Relaxed structures from a DFT study of Mo on Si's site paired with one Si vacancy in Mo5Si3 (I4/mcm)

They can include metastable forms and reference structures, such as a clean host or a free molecule. Learned potentials proposed many of the starting structures, and made any amorphous part.

A periodic cell (Mo81Si46), relaxed in r2SCAN:
127
Lattice="9.6412 -9.6412 0 -9.6412 -9.6412 0 9.6412 0 -9.7875" pbc="T T T"
Mo 10.393 -17.115 -9.786
Si 8.031 -16.068 -9.777
Mo 12.302 -15.196 -9.784
Mo 6.975 -13.718 -9.784
Mo 13.713 -12.305 -9.772
Mo 8.89 -11.802 -9.782
Mo 2.166 -10.384 -9.779
Mo 17.122 -8.886 -9.765
Si 12.853 -8.034 -9.784
Si 11.246 -3.208 -9.784
Si 6.433 -11.255 -9.737
Mo 9.617 -14.434 -8.553
Si 0.002 -9.642 -8.565
Mo 4.823 -9.647 -8.555
Si 9.647 -9.633 -8.572
Mo 14.472 -9.649 -8.574
Si 4.823 -4.821 -8.603
Mo 9.64 -4.823 -8.573
Si 4.809 -14.473 -8.542
Mo 6.972 -15.203 -7.369
Mo 10.384 -11.799 -7.371
Si 12.851 -11.252 -7.353
Mo 8.9 -7.469 -7.352
Si 1.603 -6.423 -7.356
Si 8.032 -3.211 -7.358
Mo 5.564 -2.662 -7.352
Mo 7.478 -0.748 -7.352
Si 6.431 -17.671 -7.326
Mo 8.893 -17.122 -7.338
Mo 2.653 -13.73 -7.345
Mo 12.306 -13.722 -7.345
Mo 5.492 -12.334 -7.333
Mo 0.741 -11.803 -7.337
Si 3.197 -11.25 -7.321
Mo 7.501 -10.33 -7.331
Mo 2.158 -8.891 -7.345
Mo 11.807 -8.894 -7.339
Si 6.428 -8.02 -7.349
Mo 4.077 -6.972 -7.346
Mo 13.73 -6.982 -7.343
Si 11.257 -6.431 -7.323
Mo 6.979 -5.556 -7.347
Si 7.979 -12.809 -7.217
Mo 9.632 -14.459 -6.122
Mo 4.835 -9.65 -6.111
Si -0.003 -9.641 -6.12
Si 9.665 -9.622 -6.126
Mo 14.464 -9.646 -6.122
Si 4.823 -4.818 -6.13
Mo 9.638 -4.816 -6.123
Si 4.803 -14.481 -6.027
Si 3.221 -17.663 -4.884
Mo 5.556 -16.617 -4.868
Mo 2.669 -15.183 -4.868
Mo 6.963 -13.886 -4.871
Si 1.604 -12.856 -4.881
Mo 4.038 -12.335 -4.867
Mo -0.745 -11.798 -4.897
Mo 9.027 -11.789 -4.889
Mo 6.544 -11.419 -4.882
Mo 2.159 -10.378 -4.89
Mo 11.815 -10.399 -4.896
Mo -2.171 -8.911 -4.891
Mo 7.514 -8.864 -4.894
Si 3.215 -8.032 -4.902
Mo 0.747 -7.48 -4.898
Mo 10.396 -7.473 -4.89
Mo 5.555 -6.973 -4.898
Si -1.595 -6.471 -4.88
Si 8.032 -6.423 -4.9
Mo 2.664 -5.561 -4.898
Mo 6.98 -4.083 -4.898
Si 1.646 -3.225 -4.904
Mo 4.101 -2.659 -4.898
Si 6.435 -1.616 -4.902
Mo -0.009 -14.459 -3.667
Mo -4.814 -9.653 -3.67
Si -0.004 -9.641 -3.671
Mo 4.827 -9.644 -3.683
Si 9.667 -9.622 -3.663
Mo -0.001 -4.807 -3.667
Si 4.822 -4.818 -3.672
Si 7.964 -12.808 -2.558
Mo 2.175 -18.535 -2.45
Mo 4.103 -16.617 -2.477
Si 1.626 -16.068 -2.461
Mo 2.665 -13.745 -2.474
Mo 5.47 -12.322 -2.462
Mo 0.737 -11.809 -2.452
Si 3.19 -11.256 -2.458
Mo 7.504 -10.325 -2.452
Si -3.211 -8.022 -2.461
Mo -0.745 -7.477 -2.45
Mo -2.671 -5.549 -2.456
Si -1.613 -12.854 -2.438
Mo -4.078 -12.302 -2.442
Mo -2.159 -10.389 -2.443
Mo 2.154 -8.892 -2.448
Si 6.427 -8.02 -2.448
Mo 8.906 -7.47 -2.443
Mo 4.075 -6.972 -2.448
Si 1.604 -6.422 -2.441
Mo 6.98 -5.557 -2.448
Mo 2.662 -4.079 -2.447
Mo 0.744 -2.155 -2.419
Si 3.212 -1.613 -2.442
Si 4.81 -14.469 -1.333
Mo -0.002 -14.463 -1.218
Mo -4.809 -9.649 -1.219
Si 0 -9.643 -1.225
Mo 4.821 -9.648 -1.239
Si 9.652 -9.63 -1.218
Mo -0.025 -4.792 -1.237
Si 4.822 -4.821 -1.218
Si 6.432 -11.258 -0.061
Si 1.609 -12.851 -0.018
Mo -5.573 -12.305 -0.018
Mo 2.161 -10.389 -0.01
Mo -2.163 -8.882 -0.025
Si -6.426 -8.028 -0.019
Mo 0.746 -7.474 -0.005
Mo -4.085 -6.978 -0.001
Mo 5.561 -6.982 -0.007
Si -1.615 -6.425 -0.023
Mo 2.657 -5.562 -0.007
Mo -2.666 -4.081 -0.01
Mo -0.753 -2.158 -0.007

A periodic cell (Mo81Si46), relaxed in r2SCAN:
127
Lattice="9.6412 -9.6412 0 -9.6412 -9.6412 0 9.6412 0 -9.7875" pbc="T T T"
Mo 10.385 -17.117 -9.782
Si 8.02 -16.066 -9.775
Mo 12.298 -15.202 -9.781
Mo 6.973 -13.738 -9.756
Mo 4.085 -12.309 -9.784
Mo 13.711 -12.303 -9.77
Mo 8.891 -11.802 -9.782
Mo 2.165 -10.385 -9.782
Mo 17.115 -8.884 -9.766
Si 12.858 -8.021 -9.779
Mo 5.559 -6.981 -9.786
Mo 15.183 -6.971 -9.763
Mo 12.306 -5.545 -9.77
Si 11.258 -3.211 -9.782
Si 6.431 -11.267 -9.742
Mo 9.623 -14.435 -8.552
Mo 14.471 -9.656 -8.573
Si 0 -9.641 -8.566
Mo 4.829 -9.643 -8.556
Si 9.65 -9.63 -8.574
Si 4.822 -4.822 -8.563
Mo 9.633 -4.817 -8.573
Si 6.432 -17.663 -7.358
Mo 6.962 -15.185 -7.394
Mo 2.662 -13.738 -7.375
Mo 5.468 -12.339 -7.376
Mo 10.387 -11.796 -7.368
Si 3.194 -11.252 -7.357
Mo 13.745 -6.981 -7.37
Si 11.268 -6.428 -7.358
Mo 8.895 -17.116 -7.348
Mo 12.304 -13.721 -7.339
Si 7.968 -12.809 -7.26
Mo 0.74 -11.809 -7.348
Si 12.855 -11.254 -7.338
Mo 7.497 -10.325 -7.346
Mo 2.153 -8.89 -7.34
Mo 11.815 -8.896 -7.349
Si 6.427 -8.016 -7.337
Mo 8.905 -7.47 -7.346
Mo 4.077 -6.973 -7.338
Si 1.603 -6.421 -7.339
Mo 6.98 -5.554 -7.339
Si 8.03 -3.212 -7.341
Mo 5.565 -2.662 -7.344
Mo 7.481 -0.747 -7.345
Si 4.802 -14.483 -6.238
Mo 9.631 -14.446 -6.122
Si -0.003 -9.642 -6.12
Mo 4.825 -9.649 -6.11
Si 9.665 -9.623 -6.128
Mo 14.472 -9.648 -6.121
Si 4.822 -4.818 -6.107
Mo 9.641 -4.822 -6.123
Mo 5.572 -16.629 -4.899
Mo 2.665 -15.2 -4.9
Mo 6.96 -13.86 -4.902
Si 1.601 -12.856 -4.912
Mo 4.038 -12.333 -4.897
Mo -0.745 -11.804 -4.89
Mo 9.028 -11.784 -4.903
Mo 6.553 -11.399 -4.93
Si -3.204 -11.255 -4.884
Mo 2.154 -10.383 -4.902
Mo 11.817 -10.402 -4.889
Mo -2.163 -8.911 -4.902
Mo 7.509 -8.861 -4.894
Si 3.213 -8.033 -4.884
Si 12.859 -8.032 -4.914
Mo 0.747 -7.477 -4.891
Mo 10.396 -7.481 -4.902
Mo 5.554 -6.971 -4.891
Si -1.595 -6.466 -4.915
Si 8.035 -6.422 -4.886
Mo 2.663 -5.56 -4.89
Mo 6.979 -4.081 -4.89
Si 1.646 -3.225 -4.883
Mo 4.102 -2.66 -4.889
Mo -0.003 -14.457 -3.667
Si 4.802 -14.484 -3.698
Mo -4.817 -9.646 -3.669
Si -0.002 -9.641 -3.672
Mo 4.832 -9.648 -3.681
Si 9.665 -9.622 -3.665
Mo -0.009 -4.813 -3.667
Si 4.822 -4.817 -3.631
Si 7.986 -12.806 -2.557
Mo 2.169 -18.538 -2.451
Si 1.61 -16.073 -2.459
Mo 5.502 -12.328 -2.458
Mo 0.74 -11.803 -2.453
Si 3.197 -11.247 -2.458
Mo 7.502 -10.328 -2.462
Si -3.207 -8.033 -2.456
Mo -0.744 -7.477 -2.454
Mo 4.083 -16.624 -2.45
Mo 2.654 -13.726 -2.448
Si -1.613 -12.853 -2.421
Mo -4.081 -12.305 -2.436
Mo -2.161 -10.392 -2.438
Mo 2.158 -8.887 -2.445
Si 6.427 -8.015 -2.428
Mo 8.896 -7.47 -2.439
Mo 4.082 -6.969 -2.444
Si 1.607 -6.42 -2.423
Mo -2.668 -5.562 -2.426
Mo 6.978 -5.549 -2.444
Mo 2.666 -4.084 -2.442
Mo 0.75 -2.157 -2.418
Si 3.214 -1.615 -2.427
Mo 0 -14.463 -1.217
Si 4.81 -14.469 -1.226
Mo -4.811 -9.645 -1.219
Si 0.002 -9.641 -1.227
Mo 4.824 -9.647 -1.237
Si 9.647 -9.631 -1.219
Mo -0.027 -4.791 -1.237
Si 4.824 -4.821 -1.102
Si 1.608 -12.849 -0.003
Si 6.434 -11.256 -0.05
Mo 2.162 -10.382 -0.008
Mo -2.158 -8.886 -0.025
Si -6.429 -8.031 -0.001
Mo 0.748 -7.468 -0.006
Si -1.613 -6.425 -0.01
Mo -2.666 -4.076 -0.003
Mo -0.748 -2.156 -0.004

A periodic cell (Mo81Si46), relaxed in r2SCAN:
127
Lattice="9.6412 -9.6412 0 -9.6412 -9.6412 0 9.6412 0 -9.7875" pbc="T T T"
Mo 10.382 -17.118 -9.779
Si 8.027 -16.07 -9.777
Mo 12.301 -15.213 -9.763
Mo 13.702 -12.3 -9.764
Mo 8.891 -11.797 -9.772
Mo 17.123 -8.893 -9.772
Si 3.21 -8.038 -9.779
Mo 5.56 -6.983 -9.783
Si 11.24 -3.216 -9.783
Si 6.43 -11.258 -9.739
Si 4.808 -14.467 -8.576
Mo 9.615 -14.44 -8.557
Si 0.007 -9.651 -8.565
Mo 4.819 -9.654 -8.551
Si 9.648 -9.63 -8.569
Mo 14.472 -9.647 -8.573
Si 4.826 -4.821 -8.561
Mo 9.638 -4.822 -8.561
Mo 6.97 -15.206 -7.365
Mo 2.641 -13.747 -7.367
Mo 10.384 -11.798 -7.363
Si 8.031 -3.211 -7.351
Mo 7.486 -0.745 -7.352
Si 6.438 -17.673 -7.34
Mo 8.902 -17.129 -7.34
Mo 12.301 -13.72 -7.34
Mo 5.482 -12.326 -7.332
Mo 0.727 -11.819 -7.341
Si 3.18 -11.262 -7.317
Si 12.854 -11.253 -7.342
Mo 7.5 -10.322 -7.328
Mo 2.156 -8.904 -7.338
Mo 11.809 -8.903 -7.342
Si 6.431 -8.017 -7.348
Mo 8.911 -7.456 -7.339
Mo 4.08 -6.976 -7.337
Mo 13.726 -6.984 -7.348
Si 1.602 -6.427 -7.339
Si 11.256 -6.439 -7.349
Mo 6.997 -5.553 -7.334
Mo 5.567 -2.659 -7.343
Si 7.977 -12.807 -7.244
Si 4.773 -14.471 -6.123
Mo 9.628 -14.454 -6.122
Si 0.009 -9.67 -6.115
Mo 4.832 -9.642 -6.11
Si 9.662 -9.623 -6.126
Mo 14.47 -9.646 -6.121
Si 4.825 -4.817 -6.118
Mo 9.732 -4.734 -6.094
Si 3.225 -17.665 -4.895
Mo 5.57 -16.627 -4.895
Mo 2.604 -15.178 -4.895
Mo 6.954 -13.86 -4.895
Mo 3.898 -12.324 -4.895
Mo -0.714 -11.857 -4.895
Mo 9.011 -11.784 -4.895
Mo 6.518 -11.395 -4.895
Si -3.191 -11.248 -4.895
Mo 2.192 -10.407 -4.895
Mo 11.813 -10.392 -4.895
Mo -2.15 -8.924 -4.895
Mo 7.52 -8.842 -4.895
Si 3.211 -8.03 -4.895
Mo 0.743 -7.495 -4.895
Mo 10.4 -7.48 -4.895
Mo 5.577 -6.965 -4.895
Si -1.596 -6.471 -4.895
Si 8.083 -6.376 -4.895
Mo 2.659 -5.563 -4.895
Mo 6.989 -4.066 -4.895
Si 1.639 -3.223 -4.895
Mo 4.104 -2.658 -4.895
Si 4.773 -14.471 -3.667
Mo 0.091 -14.375 -3.696
Si 0.009 -9.67 -3.675
Mo -4.813 -9.646 -3.669
Mo 4.831 -9.642 -3.681
Si 9.662 -9.623 -3.664
Mo -0.013 -4.813 -3.668
Si 4.825 -4.818 -3.672
Si 7.977 -12.807 -2.547
Mo 5.482 -12.326 -2.458
Si 3.18 -11.262 -2.473
Mo 7.5 -10.322 -2.462
Mo 2.156 -8.904 -2.453
Si -3.204 -8.032 -2.45
Mo 8.911 -7.456 -2.451
Mo 4.08 -6.976 -2.454
Si 1.603 -6.427 -2.451
Mo 6.997 -5.553 -2.457
Mo 2.66 -4.079 -2.451
Mo 2.168 -18.544 -2.449
Mo 4.085 -16.625 -2.442
Si 1.615 -16.08 -2.442
Mo 2.641 -13.747 -2.424
Si -1.611 -12.852 -2.439
Mo -4.074 -12.3 -2.447
Mo 0.727 -11.819 -2.449
Mo -2.156 -10.387 -2.439
Si 6.431 -8.017 -2.442
Mo -0.739 -7.488 -2.45
Mo -2.671 -5.564 -2.426
Mo 0.742 -2.157 -2.428
Si 3.213 -1.612 -2.449
Mo -0.003 -14.464 -1.23
Si 4.808 -14.467 -1.215
Si 0.007 -9.651 -1.226
Mo 4.819 -9.654 -1.24
Mo -4.811 -9.647 -1.218
Si 9.648 -9.63 -1.221
Mo -0.026 -4.799 -1.233
Si 4.826 -4.821 -1.23
Si 6.43 -11.258 -0.052
Mo -2.662 -13.717 -0.001
Si 1.599 -12.857 -0.008
Mo -5.58 -12.3 -0.027
Mo -7.479 -10.389 -0.001
Mo 2.162 -10.389 -0.002
Mo -2.16 -8.893 -0.018
Si 3.21 -8.038 -0.011
Mo 0.741 -7.476 -0.011
Mo 5.56 -6.983 -0.008
Si -1.614 -6.429 -0.013
Mo 2.659 -5.572 -0.028
Mo -2.662 -4.075 -0.002
Mo -0.751 -2.156 -0.019

A periodic cell (Mo81Si46), relaxed in r2SCAN:
127
Lattice="9.6412 -9.6412 0 -9.6412 -9.6412 0 9.6412 0 -9.7875" pbc="T T T"
Mo 10.382 -17.114 -9.777
Si 8.028 -16.065 -9.784
Mo 12.297 -15.206 -9.782
Mo 6.977 -13.715 -9.785
Si 11.249 -12.846 -9.78
Mo 13.71 -12.307 -9.767
Mo 2.173 -10.376 -9.779
Mo 17.12 -8.888 -9.765
Si 3.21 -8.033 -9.786
Mo 5.546 -6.996 -9.782
Si 8.013 -6.438 -9.76
Mo 6.976 -4.083 -9.785
Mo 8.896 -2.159 -9.784
Si 6.434 -11.256 -9.749
Si 4.807 -14.469 -8.573
Mo 9.613 -14.43 -8.552
Mo 14.466 -9.651 -8.571
Si 0.001 -9.643 -8.565
Si 9.628 -9.62 -8.569
Si 4.831 -4.847 -8.559
Mo 9.644 -4.815 -8.575
Mo 4.908 -9.567 -8.527
Mo 6.976 -15.201 -7.367
Mo 10.377 -11.785 -7.365
Si 6.429 -17.676 -7.343
Mo 8.901 -17.121 -7.343
Mo 2.651 -13.704 -7.346
Mo 12.31 -13.727 -7.345
Mo 5.507 -12.325 -7.343
Mo 0.761 -11.799 -7.342
Si 12.849 -11.258 -7.344
Si 3.241 -11.2 -7.343
Mo 7.457 -10.281 -7.349
Mo 2.156 -8.877 -7.342
Mo 11.795 -8.902 -7.344
Mo 8.854 -7.446 -7.345
Mo 4.097 -7.023 -7.338
Mo 13.712 -6.987 -7.344
Si 1.609 -6.412 -7.345
Si 11.239 -6.434 -7.341
Mo 7.004 -5.604 -7.339
Si 8.031 -3.223 -7.347
Mo 5.566 -2.675 -7.346
Mo 7.479 -0.755 -7.347
Si 7.987 -12.78 -7.243
Si 4.801 -14.482 -6.127
Mo 9.63 -14.447 -6.123
Mo 14.464 -9.651 -6.121
Si -0.001 -9.643 -6.119
Mo 4.903 -9.562 -6.141
Si 9.638 -9.613 -6.129
Si 4.83 -4.843 -6.122
Mo 9.644 -4.812 -6.12
Mo 5.577 -16.635 -4.896
Mo 2.659 -15.205 -4.899
Mo 6.966 -13.851 -4.899
Si 1.601 -12.853 -4.885
Mo 4.04 -12.321 -4.896
Mo -0.739 -11.803 -4.9
Mo 9.029 -11.784 -4.887
Mo 6.562 -11.373 -4.904
Mo 2.169 -10.372 -4.902
Mo 11.809 -10.392 -4.896
Mo -2.163 -8.92 -4.898
Mo 7.503 -8.863 -4.886
Si 3.206 -8.03 -4.89
Si 12.853 -8.036 -4.898
Mo 0.739 -7.478 -4.898
Mo 10.377 -7.479 -4.899
Mo 5.543 -6.988 -4.894
Si -1.595 -6.464 -4.896
Si 8.02 -6.432 -4.929
Mo 2.662 -5.562 -4.89
Mo 6.98 -4.09 -4.899
Si 1.647 -3.221 -4.903
Mo 4.098 -2.665 -4.897
Si 6.434 -1.619 -4.898
Mo -0.009 -14.465 -3.669
Si 4.803 -14.482 -3.665
Mo -4.818 -9.648 -3.664
Si 0 -9.641 -3.674
Mo 4.825 -9.646 -3.691
Si 9.656 -9.617 -3.664
Mo -0.007 -4.809 -3.668
Si 4.825 -4.823 -3.672
Mo 4.076 -16.625 -2.458
Si 1.608 -16.074 -2.453
Si 7.983 -12.81 -2.539
Mo 5.504 -12.323 -2.457
Mo -2.159 -10.392 -2.459
Si 6.422 -8.021 -2.459
Si 3.21 -1.613 -2.453
Mo 2.166 -18.543 -2.446
Mo 2.651 -13.725 -2.443
Si -1.612 -12.855 -2.447
Mo -4.077 -12.3 -2.443
Mo 0.733 -11.799 -2.449
Si 3.197 -11.248 -2.443
Mo 7.505 -10.328 -2.439
Mo 2.154 -8.897 -2.448
Si -3.215 -8.039 -2.433
Mo -0.749 -7.481 -2.45
Mo 8.899 -7.466 -2.44
Mo 4.069 -6.972 -2.436
Si 1.598 -6.426 -2.438
Mo -2.664 -5.571 -2.424
Mo 6.981 -5.561 -2.446
Mo 2.659 -4.079 -2.447
Mo 0.741 -2.154 -2.419
Mo 0 -14.457 -1.216
Si 4.815 -14.475 -1.216
Mo -4.814 -9.649 -1.208
Si -0.006 -9.636 -1.226
Mo 4.826 -9.648 -1.24
Si 9.649 -9.629 -1.216
Mo -0.033 -4.802 -1.235
Si 4.82 -4.817 -1.224
Mo -5.572 -12.285 -0.015
Mo -0.745 -11.795 -0.005
Si 6.432 -11.258 -0.04
Mo 2.157 -10.381 -0.005
Mo -2.173 -8.899 -0.016
Si 3.208 -8.034 -0.002
Mo 0.73 -7.477 -0.004
Mo 5.56 -6.982 -0.005
Mo 2.652 -5.56 -0.006
Si 1.606 -3.207 -0.012

A periodic cell (Mo81Si46), relaxed in r2SCAN:
127
Lattice="9.6412 -9.6412 0 -9.6412 -9.6412 0 9.6412 0 -9.7875" pbc="T T T"
Mo 10.382 -17.107 -9.776
Mo 12.286 -15.202 -9.776
Mo 13.708 -12.302 -9.762
Mo 2.164 -10.38 -9.778
Mo 17.123 -8.887 -9.762
Si 12.85 -8.029 -9.785
Mo 5.559 -6.985 -9.778
Si 6.449 -11.27 -9.693
Si 4.838 -14.46 -8.567
Si 9.64 -9.659 -8.567
Si 0.004 -9.642 -8.564
Mo 4.817 -9.638 -8.551
Mo 14.469 -9.648 -8.57
Si 4.821 -4.824 -8.564
Mo 9.643 -4.822 -8.575
Mo 9.555 -14.375 -8.536
Mo 7.027 -15.192 -7.36
Mo 10.372 -11.848 -7.36
Si 6.426 -17.667 -7.342
Mo 8.89 -17.12 -7.344
Mo 2.665 -13.726 -7.347
Mo 12.3 -13.71 -7.344
Mo 5.55 -12.303 -7.318
Mo 0.747 -11.803 -7.342
Si 3.21 -11.249 -7.339
Si 12.847 -11.246 -7.342
Mo 7.482 -10.37 -7.318
Mo 2.151 -8.868 -7.341
Mo 11.799 -8.909 -7.345
Si 6.429 -8.03 -7.339
Mo 8.905 -7.485 -7.347
Mo 4.048 -6.972 -7.341
Mo 13.73 -6.978 -7.345
Si 1.559 -6.38 -7.338
Si 11.256 -6.435 -7.342
Mo 6.983 -5.568 -7.342
Si 8.034 -3.213 -7.348
Mo 5.563 -2.661 -7.346
Mo 7.482 -0.742 -7.346
Mo 9.552 -14.373 -6.15
Si 4.825 -14.478 -6.132
Si -0.001 -9.641 -6.118
Mo 4.819 -9.64 -6.106
Si 9.657 -9.646 -6.132
Mo 14.466 -9.645 -6.119
Si 4.821 -4.819 -6.118
Mo 9.642 -4.821 -6.124
Mo 5.575 -16.628 -4.89
Mo 2.665 -15.207 -4.897
Mo 6.979 -13.845 -4.914
Si 1.603 -12.854 -4.898
Mo 4.046 -12.333 -4.902
Mo -0.742 -11.801 -4.898
Mo 9.025 -11.799 -4.914
Mo 2.153 -10.371 -4.899
Mo 11.808 -10.396 -4.89
Mo -2.164 -8.919 -4.896
Mo 7.512 -8.867 -4.902
Si 3.205 -8.025 -4.89
Si 12.855 -8.034 -4.897
Mo 0.735 -7.466 -4.899
Mo 10.386 -7.485 -4.897
Mo 5.551 -6.973 -4.899
Si -1.599 -6.464 -4.894
Si 8.033 -6.423 -4.898
Mo 2.646 -5.555 -4.899
Mo 6.981 -4.079 -4.898
Si 1.644 -3.221 -4.894
Mo 4.099 -2.656 -4.896
Si 6.434 -1.614 -4.895
Mo 6.563 -11.384 -4.849
Mo -0.002 -14.46 -3.666
Si 4.811 -14.476 -3.665
Mo -4.817 -9.645 -3.667
Si -0.005 -9.638 -3.672
Mo 4.818 -9.639 -3.673
Si 9.656 -9.631 -3.665
Mo -0.013 -4.808 -3.685
Si 4.818 -4.815 -3.672
Si 7.984 -12.805 -2.561
Si 1.613 -16.075 -2.456
Mo 0.74 -11.798 -2.462
Si 3.195 -11.247 -2.451
Si 6.427 -8.015 -2.451
Mo 6.977 -5.56 -2.462
Mo 2.165 -18.544 -2.444
Mo 4.082 -16.627 -2.444
Mo 2.648 -13.726 -2.445
Si -1.605 -12.857 -2.431
Mo -4.07 -12.299 -2.444
Mo 5.495 -12.323 -2.442
Mo -2.163 -10.392 -2.444
Mo 7.503 -10.316 -2.442
Mo 2.15 -8.892 -2.449
Si -3.207 -8.034 -2.439
Mo -0.745 -7.478 -2.447
Mo 8.906 -7.469 -2.445
Mo 4.071 -6.97 -2.449
Si 1.599 -6.42 -2.439
Mo -2.67 -5.562 -2.415
Mo 2.657 -4.076 -2.447
Mo 0.742 -2.15 -2.415
Si 3.213 -1.614 -2.439
Mo 0.001 -14.463 -1.21
Si 4.808 -14.471 -1.215
Mo -4.803 -9.658 -1.214
Si -0.005 -9.645 -1.224
Mo 4.822 -9.642 -1.23
Si 9.651 -9.628 -1.215
Mo -0.027 -4.794 -1.243
Si 4.824 -4.815 -1.224
Si -1.613 -16.07 -0.004
Mo -2.653 -13.732 -0.003
Si 1.609 -12.848 -0.003
Mo -5.558 -12.304 -0.01
Mo -0.729 -11.809 -0.003
Si 6.433 -11.253 -0.042
Mo 2.158 -10.38 -0.01
Mo -2.158 -8.904 -0.01
Si -6.429 -8.033 -0.009
Mo 0.74 -7.48 -0.008
Mo 5.56 -6.979 -0.01
Si -1.613 -6.431 -0.004
Mo 2.659 -5.561 -0.008
Mo -2.663 -4.074 0.001
Si 1.611 -3.208 -0.004
Mo -0.746 -2.158 0.001

A periodic cell (Mo81Si46), relaxed in r2SCAN:
127
Lattice="9.6412 -9.6412 0 -9.6412 -9.6412 0 9.6412 0 -9.7875" pbc="T T T"
Mo 10.387 -17.114 -9.774
Mo 12.288 -15.201 -9.784
Mo 2.156 -10.402 -9.764
Mo 7.502 -8.903 -9.781
Si 11.232 -3.222 -9.781
Mo 8.89 -2.159 -9.78
Si 6.425 -11.249 -9.683
Si 3.224 -8.052 -9.722
Mo 5.543 -6.964 -9.743
Si 8.007 -6.445 -9.722
Si 4.803 -14.489 -8.579
Mo 9.612 -14.433 -8.565
Si -0.013 -9.644 -8.564
Si 9.7 -9.633 -8.595
Mo 14.474 -9.641 -8.611
Si 4.813 -4.786 -8.577
Mo 9.631 -4.825 -8.567
Mo 4.839 -9.651 -8.357
Mo 6.972 -15.203 -7.364
Mo 5.479 -12.37 -7.375
Mo 10.398 -11.795 -7.374
Si 12.868 -11.238 -7.353
Mo 7.599 -10.356 -7.39
Mo 11.825 -8.888 -7.351
Mo 13.732 -6.994 -7.353
Mo 4.017 -6.925 -7.373
Mo 7.471 -0.732 -7.353
Si 6.43 -17.674 -7.348
Mo 8.898 -17.121 -7.341
Mo 2.646 -13.711 -7.345
Mo 12.302 -13.707 -7.35
Si 7.991 -12.82 -7.258
Mo 0.757 -11.802 -7.337
Mo 2.142 -8.902 -7.348
Mo 8.966 -7.5 -7.342
Si 1.579 -6.403 -7.336
Si 11.263 -6.429 -7.343
Mo 6.949 -5.49 -7.335
Si 8.036 -3.198 -7.343
Mo 5.576 -2.647 -7.349
Si 3.259 -11.19 -7.148
Mo 6.445 -8.033 -7.097
Si 4.798 -14.493 -6.123
Mo 9.626 -14.447 -6.117
Si -0.022 -9.64 -6.118
Si 9.701 -9.64 -6.118
Mo 14.472 -9.64 -6.118
Si 4.798 -4.787 -6.113
Mo 9.626 -4.833 -6.119
Mo 6.444 -11.246 -5.141
Si 3.259 -8.09 -5.088
Si 7.991 -6.46 -4.979
Si 3.227 -17.683 -4.883
Mo 5.576 -16.633 -4.887
Mo 2.661 -15.214 -4.886
Mo 6.949 -13.789 -4.902
Si 1.579 -12.877 -4.9
Mo 4.016 -12.354 -4.862
Mo -0.744 -11.8 -4.895
Mo 8.965 -11.779 -4.894
Si -3.212 -11.247 -4.888
Mo 2.142 -10.378 -4.888
Mo 11.825 -10.392 -4.885
Mo -2.17 -8.906 -4.883
Mo 0.758 -7.478 -4.899
Mo 10.398 -7.485 -4.862
Mo 5.479 -6.91 -4.861
Si -1.605 -6.441 -4.893
Mo 2.646 -5.569 -4.891
Mo 6.972 -4.077 -4.872
Si 1.622 -3.21 -4.894
Mo 4.09 -2.645 -4.883
Mo 7.599 -8.923 -4.846
Mo 4.839 -9.629 -3.879
Mo -0.03 -14.488 -3.671
Si 4.813 -14.494 -3.66
Si -0.013 -9.636 -3.672
Mo -0.01 -4.814 -3.669
Si 4.803 -4.79 -3.657
Mo -4.809 -9.639 -3.625
Si 9.699 -9.647 -3.641
Si 6.425 -8.031 -2.553
Mo 2.647 -13.72 -2.452
Si 8.007 -12.835 -2.514
Mo 5.543 -12.315 -2.493
Mo 0.746 -11.807 -2.462
Si 3.224 -11.228 -2.514
Mo 7.502 -10.377 -2.455
Mo 2.156 -8.877 -2.472
Mo -0.751 -7.479 -2.456
Si 1.591 -6.416 -2.455
Mo 2.18 -18.546 -2.413
Mo 4.081 -16.636 -2.436
Si 1.615 -16.076 -2.441
Si -1.612 -12.852 -2.442
Mo -4.079 -12.289 -2.422
Mo -2.169 -10.388 -2.443
Si -3.216 -8.036 -2.37
Mo 8.908 -7.473 -2.434
Mo 4.048 -6.975 -2.439
Mo -2.67 -5.567 -2.429
Mo 6.98 -5.563 -2.442
Mo 2.654 -4.069 -2.438
Mo 0.748 -2.161 -2.417
Si 3.224 -1.597 -2.397
Mo 4.839 -9.635 -1.35
Mo 0.002 -14.46 -1.224
Si 4.809 -14.46 -1.224
Si 0.006 -9.643 -1.238
Si 9.647 -9.636 -1.211
Mo -0.036 -4.819 -1.224
Si 4.819 -4.819 -1.224
Mo -4.802 -9.645 -1.098
Si 6.425 -11.244 -0.079
Si 3.224 -8.041 -0.052
Si -1.611 -16.069 -0.006
Mo -2.661 -13.717 -0.006
Si 1.615 -12.845 -0.007
Mo -5.593 -12.305 -0.01
Mo 4.081 -12.284 -0.013
Mo -0.733 -11.807 -0.014
Mo 2.18 -10.375 -0.035
Mo 7.472 -8.892 -0.005
Mo 0.748 -7.478 -0.033
Mo 5.562 -6.991 -0.026
Mo 2.654 -5.569 -0.011
Mo -2.67 -4.072 -0.02
